Relaxed structures from a DFT study of N at the Σ3 (110) twist grain boundary in bcc Mo

They can include metastable forms and reference structures, such as a clean host or a free molecule. Learned potentials proposed many of the starting structures, and made any amorphous part.

A periodic cell (Mo156N), relaxed in r2SCAN with the first 24 atoms held:
157
Lattice="7.7178 5.4573 0 -7.7178 5.4573 0 -1.2939 -1.0299 29.1011" pbc="T T T"
Mo -3.859 4.106 0.008
Mo 3.859 4.106 0.008
Mo -3.859 6.834 0.008
Mo 3.859 6.834 0.008
Mo -1.278 2.285 0.075
Mo 1.276 3.164 0.08
Mo -1.278 5.014 0.075
Mo 6.44 5.014 0.075
Mo -6.442 5.892 0.08
Mo 1.276 5.893 0.08
Mo -1.278 7.742 0.075
Mo 1.276 8.621 0.08
Mo -3.873 1.317 26.81
Mo 1.288 2.204 26.816
Mo -3.873 4.046 26.81
Mo 3.845 4.046 26.81
Mo -6.43 4.932 26.816
Mo 1.288 4.933 26.816
Mo -3.873 6.774 26.81
Mo 1.288 7.661 26.816
Mo -1.293 0.379 26.88
Mo -1.293 3.108 26.88
Mo -1.293 5.836 26.88
Mo -1.293 8.565 26.88
Mo -0.005 1.361 2.283
Mo 2.569 2.275 2.268
Mo -2.579 3.179 2.269
Mo -0.006 4.089 2.28
Mo -5.148 5.003 2.269
Mo 2.57 5.003 2.269
Mo -2.579 5.908 2.267
Mo 5.139 5.907 2.267
Mo -0.005 6.818 2.282
Mo 2.569 7.732 2.268
Mo -2.579 8.637 2.268
Mo -0.005 9.547 2.281
Mo -1.298 2.273 4.493
Mo 1.278 3.177 4.493
Mo -3.87 4.089 4.485
Mo 3.848 4.089 4.486
Mo -1.298 5.001 4.493
Mo 6.42 5.001 4.493
Mo -6.44 5.905 4.493
Mo 1.277 5.905 4.492
Mo -3.869 6.819 4.487
Mo 3.849 6.818 4.489
Mo -1.298 7.73 4.492
Mo 1.278 8.633 4.492
Mo -0.017 1.359 6.718
Mo 2.558 2.268 6.718
Mo -2.591 3.178 6.72
Mo -0.016 4.088 6.718
Mo -5.157 4.997 6.718
Mo 2.56 4.998 6.719
Mo -2.593 5.907 6.716
Mo 5.125 5.906 6.716
Mo -0.016 6.817 6.718
Mo 2.56 7.725 6.718
Mo -2.591 8.637 6.719
Mo -0.017 9.543 6.717
Mo -1.312 2.272 8.938
Mo 1.266 3.178 8.939
Mo -3.876 4.088 8.947
Mo -1.31 5 8.944
Mo 6.408 4.998 8.944
Mo -6.453 5.901 8.938
Mo 1.266 5.905 8.942
Mo -3.879 6.817 8.949
Mo 3.84 6.818 8.949
Mo -1.315 7.721 8.94
Mo 1.267 8.629 8.94
Mo 3.836 4.086 8.95
Mo -0.035 4.101 11.145
Mo -0.037 9.523 11.131
Mo -0.024 1.365 11.152
Mo 2.543 2.269 11.157
Mo -2.599 3.177 11.175
Mo -5.161 4.989 11.163
Mo 2.554 5.001 11.175
Mo -2.604 5.911 11.184
Mo 5.121 5.904 11.165
Mo -0.024 6.816 11.159
Mo 2.554 7.724 11.17
Mo -2.604 8.625 11.175
Mo 1.247 3.197 13.344
Mo -6.532 5.765 13.276
Mo -1.302 2.289 13.369
Mo -3.879 4.078 13.444
Mo 3.862 4.129 13.437
Mo -1.3 5.023 13.376
Mo 6.411 4.99 13.363
Mo 1.264 5.897 13.375
Mo 3.853 6.813 13.446
Mo -1.297 7.742 13.372
Mo 1.266 8.585 13.373
Mo -3.903 6.844 13.464
N 1.926 1.667 14.567
Mo 0.039 1.365 15.662
Mo -0.01 4.108 15.688
Mo 5.157 4.978 15.749
Mo 0.001 6.788 15.682
Mo 0.014 9.51 15.681
Mo -2.568 2.237 15.751
Mo -5.131 3.092 15.76
Mo 2.61 3.17 15.793
Mo -2.559 4.943 15.759
Mo -5.056 5.731 15.836
Mo 2.586 5.861 15.753
Mo -2.559 7.698 15.756
Mo -1.26 0.412 17.943
Mo 1.31 2.229 17.97
Mo -1.262 3.125 17.952
Mo -3.829 4.024 17.991
Mo 3.891 4.061 17.983
Mo -6.422 4.951 17.96
Mo 1.296 4.962 17.954
Mo -1.269 5.862 17.961
Mo -3.842 6.779 17.97
Mo 3.876 6.773 17.966
Mo 1.298 7.685 17.957
Mo -1.265 8.593 17.953
Mo 0.011 1.314 20.172
Mo -2.552 2.218 20.181
Mo -5.133 3.127 20.179
Mo 2.586 3.133 20.181
Mo 0.013 4.04 20.169
Mo -2.555 4.952 20.177
Mo 5.164 4.955 20.177
Mo -5.131 5.855 20.181
Mo 2.584 5.86 20.179
Mo 0.01 6.772 20.172
Mo -2.554 7.683 20.183
Mo 0.009 9.499 20.173
Mo -1.277 0.398 22.411
Mo -3.851 1.311 22.403
Mo 1.29 2.215 22.403
Mo -1.28 3.127 22.409
Mo -3.85 4.038 22.405
Mo 3.868 4.041 22.403
Mo -6.429 4.942 22.403
Mo 1.29 4.944 22.402
Mo -1.278 5.854 22.411
Mo -3.851 6.768 22.404
Mo 1.289 7.672 22.404
Mo -1.28 8.582 22.408
Mo -0.001 1.308 24.623
Mo -2.57 2.21 24.623
Mo -5.146 3.126 24.61
Mo 2.571 3.126 24.611
Mo -7.719 4.036 24.624
Mo -0.001 4.035 24.623
Mo -2.57 4.939 24.622
Mo 5.147 4.938 24.622
Mo -5.146 5.855 24.611
Mo 2.572 5.855 24.612
Mo -0.002 6.764 24.621
Mo -2.57 7.667 24.623

A periodic cell (Mo156N), relaxed in r2SCAN with the first 24 atoms held:
157
Lattice="7.7178 5.4573 0 -7.7178 5.4573 0 -1.2939 -1.0299 29.1011" pbc="T T T"
Mo -3.859 4.106 0.008
Mo 3.859 4.106 0.008
Mo -3.859 6.834 0.008
Mo 3.859 6.834 0.008
Mo -1.278 2.285 0.075
Mo 1.276 3.164 0.08
Mo -1.278 5.014 0.075
Mo 6.44 5.014 0.075
Mo -6.442 5.892 0.08
Mo 1.276 5.893 0.08
Mo -1.278 7.742 0.075
Mo 1.276 8.621 0.08
Mo -3.873 1.317 26.81
Mo 1.288 2.204 26.816
Mo -3.873 4.046 26.81
Mo 3.845 4.046 26.81
Mo -6.43 4.932 26.816
Mo 1.288 4.933 26.816
Mo -3.873 6.774 26.81
Mo 1.288 7.661 26.816
Mo -1.293 0.379 26.88
Mo -1.293 3.108 26.88
Mo -1.293 5.836 26.88
Mo -1.293 8.565 26.88
Mo 0.008 1.357 2.282
Mo 2.582 2.272 2.268
Mo -2.566 3.176 2.268
Mo 0.008 4.086 2.28
Mo -5.136 5.001 2.268
Mo 2.582 5 2.268
Mo -2.566 5.905 2.268
Mo 5.152 5.904 2.268
Mo 0.008 6.814 2.281
Mo 2.583 7.73 2.268
Mo -2.566 8.633 2.269
Mo 0.008 9.543 2.281
Mo -1.273 2.267 4.493
Mo 1.303 3.172 4.492
Mo -3.843 4.084 4.486
Mo 3.875 4.084 4.485
Mo -1.273 4.996 4.493
Mo 6.444 4.996 4.493
Mo -6.415 5.899 4.491
Mo 1.302 5.9 4.492
Mo -3.844 6.812 4.487
Mo 3.874 6.813 4.488
Mo -1.273 7.724 4.493
Mo 1.302 8.628 4.492
Mo 0.022 1.35 6.718
Mo 2.599 2.26 6.717
Mo -2.554 3.169 6.718
Mo 0.023 4.078 6.718
Mo -5.12 4.987 6.719
Mo 2.597 4.989 6.721
Mo -2.553 5.898 6.716
Mo 5.164 5.9 6.716
Mo 0.023 6.808 6.718
Mo 2.599 7.718 6.717
Mo -2.555 8.628 6.717
Mo 0.023 9.538 6.717
Mo -1.26 2.256 8.942
Mo 1.318 3.162 8.943
Mo -3.829 4.076 8.95
Mo 3.884 4.074 8.947
Mo -1.259 4.984 8.939
Mo 6.458 4.99 8.941
Mo -6.397 5.899 8.94
Mo 1.319 5.891 8.937
Mo -3.832 6.803 8.948
Mo 3.884 6.802 8.948
Mo -1.258 7.718 8.939
Mo 1.316 8.622 8.944
Mo 0.045 4.056 11.141
Mo 0.042 9.548 11.134
Mo 0.032 1.343 11.157
Mo 2.613 2.246 11.184
Mo -2.546 3.154 11.171
Mo -5.107 4.99 11.174
Mo 2.608 4.979 11.174
Mo -2.536 5.886 11.156
Mo 5.172 5.888 11.17
Mo 0.032 6.794 11.153
Mo 2.604 7.71 11.164
Mo -2.548 8.623 11.167
Mo -1.231 4.95 13.332
Mo -1.182 7.839 13.289
Mo -1.255 2.257 13.372
Mo 1.312 3.133 13.376
Mo -3.855 4.009 13.437
Mo 3.888 4.063 13.446
Mo 6.461 5.027 13.368
Mo -6.409 5.872 13.375
Mo 1.314 5.869 13.37
Mo 3.875 6.785 13.444
Mo 1.313 8.625 13.366
Mo -3.806 6.752 13.462
N -1.916 6.448 14.566
Mo 0.001 1.304 15.68
Mo -2.584 2.213 15.748
Mo 0.011 3.986 15.688
Mo -0.034 6.731 15.661
Mo -0.011 9.498 15.683
Mo -5.154 3.097 15.75
Mo 2.558 3.13 15.764
Mo -2.6 4.912 15.777
Mo 5.133 4.982 15.755
Mo -5.154 5.834 15.759
Mo 2.57 5.835 15.756
Mo -2.664 7.812 15.847
Mo 1.263 7.665 17.943
Mo -1.296 0.393 17.957
Mo 1.27 2.214 17.961
Mo -1.295 3.117 17.951
Mo -3.884 4.017 17.979
Mo 3.831 4.053 17.995
Mo -6.449 4.942 17.952
Mo 1.263 4.953 17.952
Mo -1.309 5.849 17.968
Mo -3.872 6.753 17.971
Mo 3.846 6.76 17.965
Mo -1.291 8.585 17.963
Mo -0.014 1.301 20.172
Mo -2.584 2.214 20.178
Mo -5.163 3.118 20.177
Mo 2.555 3.121 20.177
Mo -0.017 4.034 20.168
Mo -2.586 4.94 20.181
Mo 5.134 4.947 20.18
Mo -5.163 5.848 20.183
Mo 2.551 5.856 20.182
Mo -0.014 6.76 20.172
Mo -2.586 7.676 20.182
Mo -0.011 9.49 20.173
Mo -1.297 0.392 22.411
Mo -3.868 1.306 22.403
Mo 1.27 2.211 22.404
Mo -1.297 3.121 22.409
Mo -3.87 4.033 22.403
Mo 3.848 4.036 22.405
Mo -6.445 4.939 22.4
Mo 1.272 4.937 22.402
Mo -1.298 5.849 22.41
Mo -3.869 6.763 22.404
Mo 1.27 7.667 22.404
Mo -1.296 8.58 22.41
Mo -0.01 1.304 24.62
Mo -2.579 2.208 24.623
Mo -5.155 3.124 24.611
Mo 2.562 3.123 24.611
Mo -7.73 4.033 24.625
Mo -0.012 4.034 24.624
Mo -2.579 4.937 24.621
Mo 5.139 4.937 24.622
Mo -5.155 5.852 24.611
Mo 2.562 5.851 24.612
Mo -0.011 6.761 24.623
Mo -2.579 7.666 24.622

A periodic cell (Mo156N), relaxed in r2SCAN with the first 24 atoms held:
157
Lattice="7.7178 5.4573 0 -7.7178 5.4573 0 -1.2939 -1.0299 29.1011" pbc="T T T"
Mo -3.859 4.106 0.008
Mo 3.859 4.106 0.008
Mo -3.859 6.834 0.008
Mo 3.859 6.834 0.008
Mo -1.278 2.285 0.075
Mo 1.276 3.164 0.08
Mo -1.278 5.014 0.075
Mo 6.44 5.014 0.075
Mo -6.442 5.892 0.08
Mo 1.276 5.893 0.08
Mo -1.278 7.742 0.075
Mo 1.276 8.621 0.08
Mo -3.873 1.317 26.81
Mo 1.288 2.204 26.816
Mo -3.873 4.046 26.81
Mo 3.845 4.046 26.81
Mo -6.43 4.932 26.816
Mo 1.288 4.933 26.816
Mo -3.873 6.774 26.81
Mo 1.288 7.661 26.816
Mo -1.293 0.379 26.88
Mo -1.293 3.108 26.88
Mo -1.293 5.836 26.88
Mo -1.293 8.565 26.88
Mo 0.001 1.362 2.284
Mo 2.576 2.276 2.272
Mo -2.572 3.18 2.269
Mo 0.001 4.089 2.286
Mo -5.142 5.005 2.27
Mo 2.575 5.005 2.27
Mo -2.572 5.909 2.272
Mo 5.145 5.909 2.273
Mo 0.001 6.819 2.282
Mo 2.575 7.734 2.273
Mo -2.572 8.638 2.27
Mo 0.001 9.549 2.286
Mo -1.287 2.276 4.499
Mo 1.289 3.179 4.496
Mo -3.858 4.093 4.493
Mo 3.861 4.093 4.494
Mo -1.286 5.004 4.495
Mo 6.431 5.006 4.497
Mo -6.429 5.909 4.498
Mo 1.289 5.907 4.497
Mo -3.858 6.823 4.49
Mo 3.86 6.82 4.49
Mo -1.287 7.734 4.498
Mo 1.288 8.638 4.494
Mo 0.001 1.364 6.727
Mo 2.575 2.274 6.73
Mo -2.574 3.183 6.722
Mo 0.001 4.09 6.728
Mo -5.141 5.003 6.722
Mo 2.574 4.997 6.726
Mo -2.574 5.916 6.724
Mo 5.145 5.911 6.728
Mo 0.001 6.821 6.72
Mo 2.577 7.727 6.725
Mo -2.572 8.646 6.724
Mo 0.002 9.552 6.728
Mo -3.858 4.092 8.938
Mo -1.287 5.008 8.937
Mo 1.288 8.634 8.936
Mo -1.285 2.273 8.955
Mo 1.283 3.169 8.96
Mo 3.859 4.092 8.969
Mo 6.435 5.017 8.96
Mo -6.433 5.912 8.954
Mo 1.286 5.901 8.951
Mo -3.856 6.828 8.95
Mo 3.857 6.815 8.95
Mo -1.286 7.74 8.951
Mo -2.582 3.199 11.14
Mo -5.134 4.982 11.137
Mo -0.001 6.821 11.14
Mo 0 1.363 11.221
Mo 2.587 2.256 11.197
Mo -0.012 4.106 11.169
Mo 2.562 4.976 11.181
Mo -2.576 5.923 11.171
Mo 5.13 5.925 11.196
Mo 2.577 7.715 11.17
Mo -2.562 8.664 11.18
Mo 0.013 9.535 11.165
N -0.001 1.358 13.428
Mo 1.246 3.129 13.387
Mo -1.251 5.13 13.359
Mo 6.478 5.057 13.38
Mo 1.29 5.862 13.382
Mo -3.805 6.844 13.441
Mo 3.809 6.77 13.443
Mo -1.287 7.786 13.38
Mo 1.253 8.516 13.356
Mo -1.537 2.576 13.465
Mo -3.861 4.073 13.484
Mo 3.857 4.081 13.45
Mo -6.169 5.616 13.453
Mo 0.002 1.325 15.642
Mo -5.153 3.145 15.736
Mo 2.581 3.135 15.744
Mo -0.005 4.069 15.703
Mo -2.565 4.935 15.731
Mo 5.145 4.943 15.732
Mo 0.003 6.779 15.697
Mo 0.012 9.493 15.699
Mo -2.626 2.207 15.803
Mo 2.574 5.848 15.768
Mo -5.091 5.876 15.811
Mo -2.569 7.687 15.762
Mo -1.276 0.397 17.937
Mo 1.276 2.227 17.938
Mo -1.28 3.123 17.953
Mo -3.857 4.039 17.968
Mo 3.862 4.039 17.965
Mo -6.437 4.958 17.953
Mo 1.284 4.952 17.953
Mo -1.283 5.855 17.951
Mo -3.85 6.775 17.969
Mo 3.855 6.761 17.966
Mo 1.286 7.684 17.95
Mo -1.282 8.587 17.952
Mo -0.002 1.31 20.164
Mo -2.568 2.218 20.171
Mo -5.147 3.127 20.169
Mo 2.571 3.127 20.174
Mo -0.001 4.037 20.166
Mo -2.57 4.949 20.17
Mo 5.147 4.95 20.174
Mo -5.15 5.859 20.17
Mo 2.569 5.856 20.173
Mo -0.002 6.767 20.168
Mo -2.568 7.678 20.174
Mo -0.003 9.496 20.164
Mo -1.288 0.395 22.405
Mo -3.861 1.31 22.4
Mo 1.281 2.213 22.399
Mo -1.289 3.125 22.406
Mo -3.86 4.038 22.399
Mo 3.858 4.038 22.398
Mo -6.437 4.941 22.399
Mo 1.28 4.941 22.399
Mo -1.287 5.853 22.407
Mo -3.859 6.766 22.4
Mo 1.28 7.671 22.401
Mo -1.287 8.582 22.407
Mo -0.006 1.306 24.619
Mo -2.575 2.21 24.62
Mo -5.151 3.125 24.609
Mo 2.567 3.125 24.608
Mo -7.723 4.035 24.62
Mo -0.007 4.035 24.621
Mo -2.575 4.938 24.62
Mo 5.143 4.939 24.619
Mo -5.151 5.853 24.609
Mo 2.567 5.853 24.608
Mo -0.007 6.763 24.62
Mo -2.575 7.668 24.62

A periodic cell (Mo156N), relaxed in r2SCAN with the first 24 atoms held:
157
Lattice="7.7178 5.4573 0 -7.7178 5.4573 0 -1.2939 -1.0299 29.1011" pbc="T T T"
Mo -3.859 4.106 0.008
Mo 3.859 4.106 0.008
Mo -3.859 6.834 0.008
Mo 3.859 6.834 0.008
Mo -1.278 2.285 0.075
Mo 1.276 3.164 0.08
Mo -1.278 5.014 0.075
Mo 6.44 5.014 0.075
Mo -6.442 5.892 0.08
Mo 1.276 5.893 0.08
Mo -1.278 7.742 0.075
Mo 1.276 8.621 0.08
Mo -3.873 1.317 26.81
Mo 1.288 2.204 26.816
Mo -3.873 4.046 26.81
Mo 3.845 4.046 26.81
Mo -6.43 4.932 26.816
Mo 1.288 4.933 26.816
Mo -3.873 6.774 26.81
Mo 1.288 7.661 26.816
Mo -1.293 0.379 26.88
Mo -1.293 3.108 26.88
Mo -1.293 5.836 26.88
Mo -1.293 8.565 26.88
Mo 0 1.36 2.284
Mo 2.575 2.274 2.27
Mo -2.574 3.178 2.27
Mo 0.001 4.089 2.283
Mo -5.142 5.003 2.27
Mo 2.576 5.003 2.27
Mo -2.573 5.908 2.27
Mo 5.146 5.907 2.271
Mo 0 6.817 2.283
Mo 2.575 7.731 2.271
Mo -2.573 8.636 2.27
Mo 0.001 9.546 2.283
Mo -1.286 2.272 4.497
Mo 1.289 3.176 4.496
Mo -3.857 4.088 4.49
Mo 3.861 4.089 4.49
Mo -1.287 5.001 4.497
Mo 6.431 5 4.497
Mo -6.428 5.904 4.496
Mo 1.289 5.904 4.497
Mo -3.858 6.817 4.491
Mo 3.86 6.817 4.491
Mo -1.286 7.729 4.497
Mo 1.289 8.633 4.496
Mo 0.001 1.357 6.723
Mo 2.577 2.267 6.724
Mo -2.575 3.178 6.722
Mo 0.002 4.086 6.725
Mo -5.142 4.995 6.724
Mo 2.577 4.995 6.723
Mo -2.574 5.906 6.723
Mo 5.144 5.906 6.722
Mo 0.003 6.816 6.723
Mo 2.577 7.725 6.723
Mo -2.573 8.635 6.723
Mo 0.002 9.544 6.724
Mo -1.287 2.267 8.949
Mo 1.289 3.173 8.948
Mo -1.285 4.997 8.948
Mo 1.291 5.902 8.949
Mo -3.855 4.086 8.956
Mo 3.86 4.084 8.956
Mo 6.432 4.995 8.953
Mo -6.426 5.905 8.951
Mo -3.857 6.813 8.958
Mo 3.861 6.813 8.953
Mo -1.287 7.722 8.951
Mo 1.29 8.632 8.952
Mo -0.004 1.363 11.159
Mo 2.583 2.268 11.19
Mo -2.573 3.172 11.173
Mo 0.003 4.085 11.16
Mo -5.138 5 11.175
Mo 2.578 4.994 11.174
Mo -2.581 5.897 11.189
Mo 5.146 5.897 11.178
Mo 0.009 6.806 11.156
Mo 2.576 7.725 11.178
Mo -2.577 8.623 11.175
Mo 0.002 9.541 11.157
Mo -6.487 5.912 13.32
Mo -1.227 7.705 13.315
Mo -1.282 2.28 13.359
Mo 1.288 3.178 13.394
Mo -3.863 4.056 13.426
Mo 3.872 4.09 13.429
Mo -1.277 4.99 13.385
Mo 6.425 4.982 13.394
Mo 1.29 5.886 13.363
Mo 3.862 6.803 13.433
Mo 1.297 8.641 13.398
Mo -3.857 6.801 13.488
Mo -0.007 9.511 15.641
Mo -0.058 1.362 15.684
Mo -2.574 2.261 15.744
Mo 2.614 3.068 15.747
Mo -0.007 4.047 15.678
Mo -2.619 4.998 15.74
Mo -5.412 5.562 15.664
Mo 2.566 5.804 15.747
Mo 0.052 6.736 15.687
N -3.863 6.769 15.697
Mo -2.305 7.962 15.674
Mo -5.114 3.003 15.772
Mo 5.105 5.065 15.774
Mo 1.266 2.203 17.934
Mo -1.301 3.153 17.946
Mo 1.292 4.92 17.946
Mo -1.275 5.871 17.934
Mo -3.863 6.765 17.907
Mo -1.286 0.412 17.959
Mo -3.874 4.022 17.957
Mo 3.867 4.05 17.961
Mo -6.448 4.93 17.989
Mo 3.855 6.765 17.986
Mo 1.279 7.662 17.959
Mo -1.279 8.601 17.994
Mo -0.008 1.316 20.172
Mo -2.576 2.227 20.173
Mo -5.15 3.119 20.186
Mo 2.571 3.113 20.164
Mo -0.006 4.036 20.154
Mo -2.578 4.958 20.163
Mo 5.143 4.953 20.187
Mo 2.568 5.844 20.173
Mo -5.146 5.855 20.17
Mo -0.003 6.756 20.172
Mo -2.577 7.673 20.171
Mo -0.005 9.494 20.187
Mo -1.291 0.398 22.407
Mo -3.863 1.308 22.406
Mo 1.28 2.212 22.394
Mo -1.292 3.127 22.407
Mo -3.863 4.038 22.397
Mo 3.856 4.033 22.398
Mo -6.441 4.941 22.401
Mo 1.279 4.935 22.4
Mo -1.292 5.851 22.401
Mo -3.863 6.765 22.397
Mo 1.278 7.665 22.4
Mo -1.29 8.58 22.408
Mo -0.007 1.307 24.623
Mo -2.576 2.21 24.619
Mo -5.151 3.124 24.612
Mo 2.566 3.124 24.611
Mo -7.725 4.034 24.619
Mo -0.008 4.034 24.618
Mo -2.576 4.938 24.621
Mo 5.141 4.937 24.623
Mo -5.152 5.853 24.609
Mo 2.566 5.851 24.608
Mo -0.008 6.762 24.623
Mo -2.576 7.666 24.62

A periodic cell (Mo156N), relaxed in r2SCAN with the first 24 atoms held:
157
Lattice="7.7178 5.4573 0 -7.7178 5.4573 0 -1.2939 -1.0299 29.1011" pbc="T T T"
Mo -3.859 4.106 0.008
Mo 3.859 4.106 0.008
Mo -3.859 6.834 0.008
Mo 3.859 6.834 0.008
Mo -1.278 2.285 0.075
Mo 1.276 3.164 0.08
Mo -1.278 5.014 0.075
Mo 6.44 5.014 0.075
Mo -6.442 5.892 0.08
Mo 1.276 5.893 0.08
Mo -1.278 7.742 0.075
Mo 1.276 8.621 0.08
Mo -3.873 1.317 26.81
Mo 1.288 2.204 26.816
Mo -3.873 4.046 26.81
Mo 3.845 4.046 26.81
Mo -6.43 4.932 26.816
Mo 1.288 4.933 26.816
Mo -3.873 6.774 26.81
Mo 1.288 7.661 26.816
Mo -1.293 0.379 26.88
Mo -1.293 3.108 26.88
Mo -1.293 5.836 26.88
Mo -1.293 8.565 26.88
Mo 0.003 1.373 2.281
Mo 2.577 2.288 2.267
Mo -2.572 3.192 2.268
Mo 0.002 4.101 2.28
Mo -5.141 5.016 2.266
Mo 2.578 5.016 2.267
Mo -2.572 5.921 2.268
Mo 5.147 5.92 2.268
Mo 0.003 6.83 2.28
Mo 2.577 7.744 2.267
Mo -2.571 8.649 2.267
Mo 0.002 9.558 2.28
Mo -1.283 2.298 4.492
Mo 1.293 3.201 4.49
Mo -3.854 4.112 4.486
Mo 3.864 4.112 4.485
Mo -1.282 5.026 4.492
Mo 6.435 5.026 4.491
Mo -6.425 5.929 4.49
Mo 1.293 5.929 4.491
Mo -3.855 6.841 4.484
Mo 3.864 6.841 4.486
Mo -1.283 7.754 4.492
Mo 1.293 8.658 4.491
Mo 0.006 1.395 6.715
Mo 2.583 2.303 6.716
Mo -2.568 3.214 6.713
Mo 0.007 4.124 6.716
Mo -5.135 5.031 6.717
Mo 2.582 5.033 6.717
Mo -2.568 5.943 6.715
Mo 5.15 5.944 6.713
Mo 0.007 6.852 6.716
Mo 2.582 7.76 6.717
Mo -2.567 8.672 6.713
Mo 0.007 9.581 6.716
Mo -1.277 2.317 8.943
Mo 1.295 3.221 8.934
Mo -3.85 4.13 8.944
Mo 3.869 4.134 8.942
Mo -1.277 5.044 8.944
Mo 6.443 5.046 8.939
Mo -6.421 5.95 8.937
Mo 1.298 5.952 8.94
Mo -3.847 6.858 8.939
Mo 3.869 6.863 8.946
Mo -1.275 7.773 8.943
Mo 1.295 8.677 8.938
Mo 2.584 2.319 11.145
Mo -2.557 8.69 11.147
Mo 0.011 1.42 11.154
Mo -2.563 3.229 11.174
Mo 0.012 4.157 11.157
Mo -5.139 5.041 11.159
Mo 2.585 5.055 11.159
Mo -2.564 5.954 11.163
Mo 5.16 5.964 11.158
Mo 0.015 6.877 11.162
Mo 2.584 7.778 11.173
Mo 0.016 9.607 11.155
Mo 1.275 3.247 13.319
Mo 6.459 5.09 13.347
Mo -3.814 6.825 13.334
Mo -1.282 2.367 13.376
Mo -3.853 4.108 13.418
Mo 3.89 4.135 13.375
Mo -1.246 5.089 13.391
Mo -6.422 5.977 13.377
Mo 1.302 5.978 13.405
Mo 3.869 6.832 13.42
Mo -1.259 7.818 13.356
Mo 1.29 8.699 13.388
Mo 2.652 2.648 15.425
Mo -0.04 1.214 15.673
Mo -2.594 2.102 15.729
Mo -5.156 2.926 15.737
Mo 0.041 3.959 15.711
Mo -2.569 4.805 15.715
Mo 5.132 4.82 15.697
Mo -5.144 5.58 15.717
Mo -0.014 6.716 15.701
Mo -2.548 7.52 15.709
Mo -0.02 9.429 15.683
Mo 2.568 5.666 15.759
N 1.947 3.897 16.761
Mo -1.313 0.322 17.935
Mo 1.275 2.148 17.902
Mo 3.804 3.944 17.907
Mo -3.882 6.656 17.927
Mo -1.323 8.513 17.947
Mo -1.32 3.05 17.958
Mo -3.881 3.936 17.958
Mo -6.467 4.869 17.952
Mo -1.345 5.788 17.968
Mo 3.838 6.684 17.964
Mo 1.249 7.629 17.963
Mo 1.135 5.039 18.147
Mo -0.03 1.253 20.16
Mo -2.596 2.16 20.178
Mo -5.174 3.079 20.178
Mo 2.536 3.075 20.176
Mo -0.047 3.973 20.201
Mo -2.611 4.899 20.179
Mo 5.117 4.889 20.165
Mo -5.177 5.808 20.154
Mo 2.553 5.815 20.204
Mo -0.067 6.763 20.222
Mo -2.617 7.636 20.163
Mo -0.035 9.45 20.169
Mo -1.309 0.363 22.411
Mo -3.876 1.276 22.407
Mo 1.262 2.174 22.404
Mo -1.313 3.088 22.412
Mo -3.885 4.006 22.401
Mo 3.837 4.004 22.403
Mo -6.461 4.911 22.4
Mo 1.254 4.913 22.415
Mo -1.316 5.824 22.411
Mo -3.886 6.736 22.396
Mo 1.257 7.642 22.411
Mo -1.321 8.562 22.417
Mo -0.019 1.29 24.622
Mo -2.588 2.195 24.621
Mo -5.163 3.109 24.613
Mo 2.554 3.106 24.61
Mo -7.735 4.02 24.624
Mo -0.019 4.018 24.625
Mo -2.589 4.923 24.623
Mo 5.13 4.923 24.624
Mo -5.163 5.835 24.61
Mo 2.555 5.835 24.614
Mo -0.021 6.75 24.626
Mo -2.588 7.65 24.622
